Tetragonal Cu5InP from first principles

Cu5InP was modelled from Ni5InP (P4/mmm; itself a constructed crystal) by replacing Ni by Cu.

Our DFT code relaxed the cell in r2SCAN, with our DFT code's soft PAW datasets, plane waves to 500 eV, Gaussian smearing of 0.1 eV. A copy was also relaxed with PBEsol (our DFT code).

Computing times, on virtual CPUs of a shared AMD EPYC server
Method | k-points | One run
r2SCAN (our DFT code) | 9×9×6 | 35 s on 1 CPU
PBEsol (our DFT code) | 9×9×6 | 23 s on 1 CPU
r2SCAN+rVV10 (our DFT code) | 9×9×6 | 20 s on 1 CPU
HSE06 (our DFT code) | 7×7×5 | 45 s on 4 CPUs
HSE12+SOC (our DFT code) | 7×7×5 | 2.2 min on 12 CPUs
One run is the wall time to compute the 7-atom cell from scratch, at fixed geometry with those k-points, plus any analysis of its bands, orbitals and charges, which differs between methods.

The formation energy's elemental references include orthorhombic P. The resistivity is only the part that phonons cause in a perfect, ordered crystal, by the Boltzmann equation with harmonic phonons and no thermal expansion. In tests, half of 74 compounds measured 1.1 to 2 times r2SCAN's value, or 1.2 to 2.1 times PBEsol's, in part from their defects. A quarter measured more, carbides often several times as much, and a few about a third less than was computed. The mean over directions is the inverse of the mean conductivity, and is near a polycrystal's value.

The crystal is tetragonal (P4/mmm). Its primitive cell in extended XYZ format, in Å:
7
Lattice="3.8955 0 0 0 3.8955 0 0 0 6.3055" pbc="T T T"
P 0 0 3.153
Cu 0 0 0
Cu 0 1.948 1.859
Cu 0 1.948 4.447
Cu 1.948 0 1.859
Cu 1.948 0 4.447
In 1.948 1.948 0

Property | Method and value
Formation energy (eV/atom) | r2SCAN gives −0.034, PBEsol gives −0.033
Volume per atom (Å³) | r2SCAN gives 13.67, PBEsol gives 13.43
Resistivity from phonons at 300 K (mean over directions), in μΩ cm | r2SCAN gives 10.1, PBEsol gives 9.3
Bulk modulus (GPa) | PBEsol gives 135

It has no band gap in r2SCAN. It has none in HSE06 or HSE12+SOC either. VdW-DF2 in the program VASP disagrees on the volume per atom, giving 15.78 Å³.

At 0 K, r2SCAN finds no imaginary vibration in a supercell of 224 atoms.